Relaxed structures from a DFT study of an O vacancy near the interface of amorphous HfO2 on amorphous In3GaZn2O8

They can include metastable forms and reference structures, such as a clean host or a free molecule. Learned potentials proposed many of the starting structures, and made any amorphous part.

A periodic cell (Ga10Hf40In30O159Zn20), relaxed in HSE06:
259
Lattice="11 0 0 0 11 0 0 0 26.6804" pbc="T T T"
O 4.347 5.797 0.337
In 1.723 9.258 0.27
O 5.042 0.056 0.539
O 3.479 8.299 0.726
Ga 0.843 4.092 0.762
O 10.525 5.416 0.939
In 9.652 1.842 0.952
Zn 5.054 1.91 1.111
O 0.407 7.81 1.133
O 7.041 5.331 1.434
Zn 6.909 7.418 1.426
O 7.44 9.681 1.466
O 8.862 7.368 1.569
In 9.615 9.406 1.799
In 1.906 0.968 1.933
O 0.6 2.609 1.917
O 0.7 10.238 1.904
O 1.947 5.073 1.991
In 4.857 9.534 1.952
In 3.669 6.542 2.118
Zn 7.223 0.447 2.253
O 3.556 2.189 2.439
Zn 5.928 4.154 2.42
In 8.899 5.303 2.37
Ga 0.736 6.474 2.406
O 9.243 0.429 2.47
O 6.447 2.312 2.504
O 9.181 3.243 2.787
O 5.388 7.646 2.766
O 3.118 10.434 2.916
Zn 3.029 3.842 3.318
O 2.122 7.376 3.268
O 4.617 5.054 3.452
O 5.779 10.734 3.519
O 10.502 5.998 3.675
In 1.532 9.271 3.674
Zn 4.224 0.869 3.828
O 10.252 9.119 3.902
Zn 7.757 2.481 3.962
In 0.006 3.404 4.008
O 0.656 1.335 4.304
O 7.907 5.657 4.269
In 9.942 0.157 4.5
In 5.782 6.591 4.668
In 9.245 7.411 4.713
O 1.847 4.032 4.807
O 8.005 0.712 4.915
O 7.285 8.117 4.878
In 6.629 9.961 5.283
O 3.478 1.378 5.476
O 7.075 3.135 5.683
O 9.817 3.738 5.66
O 3.837 6.922 5.656
O 1.85 9.311 5.716
Ga 8.095 4.694 5.891
In 1.532 1.161 6.231
In 2.6 5.307 6.265
O 4.731 9.758 6.27
O 6.325 5.542 6.382
O 10.648 0.043 6.501
Ga 3.367 8.498 6.472
O 9.902 7.915 6.616
Ga 4.26 0.451 6.877
In 7.612 1.438 6.911
Zn 5.507 3.624 6.891
Zn 0.322 9.184 6.926
O 7.427 10.379 7.166
O 5.567 1.606 7.395
O 3.846 4.314 7.533
O 8.831 5.347 7.496
In 10.591 3.994 7.648
O 1.014 5.591 7.552
O 2.737 0.334 7.866
O 0.845 2.271 7.9
O 9.06 2.298 8.045
Ga 9.078 7.094 8.002
Zn 6.324 6.063 8.209
O 2.891 8.121 8.209
In 10.306 0.591 8.531
O 7.452 7.599 8.731
O 6.345 4.059 8.826
O 0.568 9.803 8.788
Zn 1.605 6.74 9.009
In 7.009 9.72 9.057
Zn 2.13 1.923 9.348
Zn 5.422 1.328 9.414
O 10.143 7.115 9.545
In 2.742 9.812 9.468
O 4.943 10.412 9.53
In 4.333 4.443 9.597
O 7.294 1.134 9.707
In 8.023 3.273 9.724
O 10.07 4.128 9.746
O 9.081 9.971 9.682
O 3.984 2.441 9.898
O 5.3 6.39 9.909
Ga 10.656 8.905 10.159
O 2.697 5.628 10.277
O 10.423 1.13 10.502
O 1.355 7.981 10.623
O 2.31 0.422 10.712
Ga 9.811 5.703 10.713
In 7.019 7.09 11.022
O 8.046 5.253 11.139
O 6.626 9.17 11.092
O 1.649 2.927 11.164
In 3.794 7.155 11.204
In 8.533 0.485 11.255
O 3.562 9.132 11.51
Ga 5.128 10.145 11.545
In 10.623 2.929 11.607
O 8.513 2.66 11.724
Zn 0.775 0.291 11.838
In 3.53 1.887 11.937
O 10.762 9.572 11.979
O 4.053 4.042 12.12
In 2.035 4.728 12.112
O 10.868 5.149 12.122
O 5.395 0.888 12.226
O 5.429 6.749 12.606
In 1.256 8.245 12.748
In 8.899 8.444 12.754
Zn 8.021 4.143 12.883
O 10.801 1.402 13.128
O 2.593 6.563 13.124
O 8.093 10.73 13.074
Ga 4.973 5.08 13.291
O 2.56 0.946 13.543
O 5.175 9.834 13.649
O 10.629 7.35 13.711
O 6.388 4.078 13.82
O 1.177 3.84 13.909
Zn 5.878 8.044 14.049
Hf 6.352 0.38 14.221
Hf 10.941 5.493 14.346
Zn 3.34 10.322 14.316
O 9.167 4.539 14.394
O 7.73 8.032 14.392
Zn 9.695 0.518 14.552
O 2.181 8.729 14.6
Hf 1.106 1.934 14.714
O 4.296 5.29 15.011
O 5.209 1.911 15.112
Hf 3.093 6.988 15.33
O 8.033 0.477 15.433
O 0.429 10.901 15.386
O 10.38 2.399 15.637
Zn 8.308 6.766 15.625
O 4.836 7.967 15.706
Hf 5.801 3.896 15.795
O 1.461 5.861 15.772
O 2.42 2.329 16.218
O 9.994 5.922 16.221
O 5.808 10.726 16.178
O 3.074 10.686 16.278
O 7.449 2.822 16.443
Hf 9.236 3.835 16.427
O 6.944 5.452 16.391
Hf 1.333 9.713 16.691
Hf 4.315 1.178 16.833
O 2.388 7.803 17.2
O 7.614 7.9 17.17
Hf 5.801 8.917 17.212
Hf 7.785 0.928 17.341
O 4.594 3.392 17.338
O 10.749 8.264 17.401
O 0.144 4.105 17.577
Hf 0.626 6.389 17.601
O 9.464 10.687 17.705
Hf 2.038 3.313 17.888
O 9.256 2.095 18.246
O 8.654 4.674 18.216
O 5.922 1.269 18.319
Hf 7.096 6.016 18.36
Hf 9.027 8.813 18.389
O 5.282 7.389 18.455
O 4.488 9.899 18.538
O 7.209 10.039 18.534
O 1.274 10.667 18.485
O 3.354 1.87 18.674
O 2.175 5.189 18.696
O 0.904 2.151 19.126
Hf 10.488 0.582 19.237
O 5.974 4.787 19.307
Hf 5.226 2.987 19.442
Hf 10.071 3.695 19.427
O 10.707 5.897 19.503
O 8.349 7.183 19.542
Hf 3.659 8.167 19.46
O 1.552 7.756 19.794
O 10.016 9.495 20.035
Hf 5.892 10.716 20.033
Hf 2.491 0.694 20.103
O 6.819 2.425 20.508
Hf 1.549 5.799 20.624
O 4.509 1.048 20.734
O 9.833 1.965 20.706
O 8.725 4.506 20.733
O 3.651 6.543 20.667
O 2.725 9.753 20.788
O 5.064 9.031 20.921
O 0.633 0.21 21.013
O 0.491 4.014 21.039
O 4.315 3.694 21.164
Hf 9.322 6.345 21.151
Hf 0.718 9.094 21.21
O 7.307 10.631 21.397
O 2.303 1.945 21.729
O 0.125 6.997 21.889
Hf 7.49 3.484 21.981
Hf 0.319 2.171 22.08
O 8.067 7.616 22.119
Hf 4.405 5.497 22.247
O 6.426 5.215 22.394
O 2.267 5.644 22.536
Hf 3.905 9.164 22.627
Hf 4.158 2.162 22.661
Hf 8.225 9.53 22.672
O 1.974 8.576 22.848
O 10.24 9.414 22.817
O 4.22 0.058 23.137
O 8.875 5.375 23.085
O 6.201 2.368 23.264
O 8.897 2.628 23.278
O 4.801 7.389 23.284
O 0.607 0.697 23.729
O 4.045 4.057 23.651
O 0.428 3.267 23.823
Hf 7.283 6.592 23.804
Hf 1.359 6.87 23.82
O 7.296 8.655 24.273
O 8.627 10.923 24.259
O 3.216 1.843 24.575
Hf 9.724 4.229 24.554
Hf 7.545 1.716 24.675
Hf 10.528 10.265 24.696
O 10.948 5.924 24.92
O 3.759 9.226 24.862
O 6.149 0.208 24.953
O 5.769 5.822 25.009
O 2.824 6.32 25.049
Hf 4.139 0.142 25.279
Hf 1.177 1.924 25.261
O 0.601 8.521 25.253
O 8.046 3.518 25.488
O 8.432 6.258 25.49
Hf 3.857 4.36 25.614
Hf 4.501 7.41 25.594
Hf 7.317 9.905 26.072
O 10.857 0.598 26.197
O 10.604 3.15 26.215
O 9.315 9.165 26.221
O 2.171 3.533 26.288
Zn 6.779 4.709 26.309
O 5.278 3.219 26.418
Hf 10.043 7.128 26.367
O 2.383 0.311 26.514
O 7.961 0.981 26.639
O 6.048 8.33 26.562

A periodic cell (Ga10Hf40In30O159Zn20, charge +1, net moment 1 μB), relaxed in HSE06:
259
Lattice="11 0 0 0 11 0 0 0 26.6804" pbc="T T T"
O 4.348 5.8 0.336
In 1.723 9.26 0.269
O 5.048 0.055 0.54
O 3.479 8.301 0.729
Ga 0.841 4.093 0.763
In 9.654 1.839 0.948
O 10.527 5.418 0.941
Zn 5.057 1.909 1.107
O 0.409 7.811 1.135
O 7.042 5.331 1.433
Zn 6.911 7.417 1.422
O 7.442 9.679 1.468
O 8.864 7.368 1.57
In 9.618 9.404 1.8
In 1.911 0.967 1.929
O 0.602 2.608 1.918
O 0.703 10.237 1.91
O 1.948 5.074 1.992
In 4.86 9.533 1.951
In 3.668 6.544 2.116
Zn 7.224 0.445 2.249
O 3.559 2.188 2.438
Zn 5.925 4.15 2.408
In 8.901 5.302 2.367
Ga 0.737 6.474 2.408
O 9.248 0.427 2.468
O 6.443 2.307 2.509
O 9.183 3.241 2.789
O 5.391 7.646 2.768
O 3.124 10.435 2.92
Zn 3.028 3.842 3.305
O 2.124 7.37 3.279
O 4.619 5.053 3.45
O 5.784 10.728 3.526
O 10.505 5.996 3.679
In 1.541 9.269 3.674
Zn 4.232 0.873 3.82
O 10.26 9.114 3.911
Zn 7.76 2.473 3.953
In 0.011 3.398 3.999
O 0.667 1.332 4.31
O 7.911 5.649 4.269
In 9.956 0.154 4.491
In 5.788 6.579 4.652
In 9.254 7.405 4.719
O 1.853 4.021 4.805
O 8.014 0.698 4.907
O 7.291 8.097 4.901
In 6.639 9.946 5.279
O 3.492 1.379 5.48
O 7.087 3.121 5.687
O 9.826 3.732 5.659
O 3.849 6.916 5.672
O 1.86 9.319 5.723
Ga 8.106 4.683 5.882
In 1.548 1.148 6.231
In 2.61 5.296 6.247
O 4.747 9.751 6.284
O 6.322 5.518 6.368
O 10.659 0.043 6.504
Ga 3.374 8.497 6.472
O 9.896 7.911 6.638
Ga 4.283 0.454 6.863
In 7.634 1.415 6.889
Zn 5.516 3.609 6.877
Zn 0.32 9.182 6.919
O 7.448 10.362 7.17
O 5.593 1.597 7.413
O 3.852 4.29 7.519
O 8.835 5.337 7.496
O 1.02 5.583 7.54
In 10.6 3.989 7.637
O 2.783 0.329 7.891
O 0.857 2.26 7.908
O 9.074 2.287 8.03
Ga 9.068 7.078 8.012
Zn 6.263 6.077 8.164
O 2.898 8.12 8.217
In 10.332 0.598 8.531
O 7.435 7.57 8.761
O 0.592 9.81 8.787
O 6.352 4.098 8.874
Zn 1.62 6.729 8.979
In 7.072 9.703 9.073
Zn 5.437 1.289 9.418
Zn 2.136 1.902 9.355
In 2.787 9.806 9.476
In 4.301 4.412 9.581
O 10.123 7.15 9.575
O 5.056 10.352 9.596
O 7.315 1.135 9.714
In 8.03 3.244 9.671
O 10.024 4.151 9.747
O 9.101 9.982 9.71
O 5.182 6.402 9.83
O 3.998 2.405 9.898
Ga 10.687 8.921 10.146
O 2.639 5.565 10.264
O 10.423 1.158 10.506
O 1.39 7.971 10.637
O 2.321 0.397 10.72
Ga 9.849 5.721 10.719
In 6.841 7.03 10.961
O 1.64 2.886 11.178
In 3.669 7.136 11.181
O 6.763 9.08 11.198
In 8.55 0.549 11.27
O 8.113 5.489 11.312
O 3.62 9.121 11.502
In 10.613 2.949 11.631
Ga 5.21 10.086 11.587
O 8.491 2.741 11.7
Zn 0.787 0.326 11.852
In 3.559 1.847 11.931
O 10.765 9.582 11.965
O 4.048 4.002 12.116
In 2.037 4.681 12.131
O 10.889 5.149 12.122
O 5.436 0.859 12.23
O 5.338 6.72 12.554
In 1.232 8.24 12.766
Zn 8.019 4.209 12.904
In 8.921 8.704 12.866
O 10.781 1.409 13.139
O 2.535 6.536 13.128
O 8.098 10.736 13.071
Ga 4.949 5.054 13.286
O 2.566 0.936 13.538
O 10.559 7.382 13.676
O 5.199 9.825 13.66
O 6.38 4.081 13.818
O 1.159 3.837 13.926
Zn 5.815 8.002 14.022
O 7.674 7.74 14.133
Hf 6.33 0.407 14.251
Hf 10.933 5.519 14.338
Zn 3.343 10.311 14.325
O 9.204 4.495 14.399
O 2.189 8.72 14.581
Zn 9.726 0.621 14.683
Hf 1.135 1.934 14.714
O 4.279 5.284 15.003
O 5.184 1.917 15.108
Hf 3.081 6.984 15.336
O 8.021 0.435 15.438
O 0.453 10.893 15.382
Zn 8.279 6.743 15.6
O 10.394 2.361 15.662
O 4.834 7.964 15.697
Hf 5.795 3.898 15.8
O 1.44 5.871 15.76
O 2.426 2.335 16.221
O 9.98 5.934 16.203
O 5.786 10.736 16.174
O 3.075 10.684 16.276
O 7.454 2.813 16.411
Hf 9.247 3.829 16.433
O 6.918 5.461 16.388
Hf 1.334 9.714 16.716
Hf 4.301 1.183 16.849
O 7.62 7.941 17.087
O 2.379 7.804 17.184
Hf 5.787 8.927 17.214
O 4.598 3.393 17.341
Hf 7.776 0.936 17.355
O 10.747 8.274 17.391
O 0.136 4.111 17.566
Hf 0.615 6.395 17.602
O 9.459 10.703 17.7
Hf 2.028 3.319 17.897
O 9.24 2.108 18.245
O 8.647 4.682 18.197
O 5.919 1.274 18.32
Hf 7.084 6.022 18.355
Hf 9.021 8.824 18.373
O 5.295 7.4 18.455
O 4.48 9.906 18.539
O 7.199 10.04 18.525
O 1.271 10.678 18.489
O 3.347 1.875 18.678
O 2.165 5.195 18.686
O 0.893 2.16 19.123
Hf 10.481 0.591 19.244
O 5.976 4.794 19.303
Hf 10.062 3.706 19.43
Hf 5.224 2.994 19.453
O 10.699 5.907 19.491
O 8.339 7.199 19.513
Hf 3.665 8.174 19.484
O 1.558 7.764 19.787
O 10.017 9.501 20.018
Hf 5.886 10.719 20.04
Hf 2.487 0.702 20.115
O 6.819 2.435 20.506
Hf 1.544 5.808 20.625
O 4.507 1.054 20.735
O 9.826 1.977 20.704
O 8.709 4.523 20.718
O 3.651 6.537 20.661
O 2.721 9.761 20.792
O 5.058 9.034 20.925
O 0.626 0.218 21.014
O 0.482 4.024 21.033
Hf 9.313 6.359 21.143
O 4.312 3.699 21.165
Hf 0.712 9.099 21.21
O 7.309 10.636 21.39
O 2.297 1.955 21.732
O 0.12 7.003 21.876
Hf 7.492 3.493 21.985
Hf 0.311 2.179 22.086
O 8.058 7.623 22.108
Hf 4.402 5.503 22.255
O 6.423 5.219 22.395
O 2.261 5.651 22.533
Hf 3.896 9.17 22.64
Hf 4.157 2.169 22.668
Hf 8.22 9.536 22.672
O 1.966 8.581 22.848
O 10.235 9.416 22.811
O 4.216 0.065 23.14
O 8.877 5.378 23.073
O 6.202 2.374 23.26
O 8.902 2.633 23.273
O 4.792 7.394 23.283
O 0.603 0.703 23.726
O 4.043 4.062 23.653
O 0.431 3.275 23.823
Hf 7.285 6.594 23.804
Hf 1.359 6.873 23.825
O 7.296 8.654 24.272
O 8.627 10.926 24.257
O 3.217 1.849 24.58
Hf 9.723 4.237 24.555
Hf 7.546 1.718 24.673
Hf 10.527 10.267 24.695
O 10.949 5.926 24.921
O 3.756 9.23 24.864
O 6.149 0.211 24.951
O 5.772 5.83 25.007
O 2.823 6.323 25.049
Hf 4.141 0.147 25.282
Hf 1.176 1.928 25.261
O 0.6 8.522 25.253
O 8.044 3.521 25.482
O 8.438 6.252 25.485
Hf 3.854 4.361 25.618
Hf 4.502 7.413 25.596
Hf 7.317 9.908 26.073
O 10.86 0.596 26.196
O 10.602 3.152 26.214
O 9.315 9.166 26.22
O 2.17 3.533 26.291
Zn 6.78 4.712 26.306
O 5.278 3.224 26.422
Hf 10.045 7.13 26.368
O 2.385 0.312 26.516
O 7.961 0.983 26.638
O 6.048 8.334 26.563
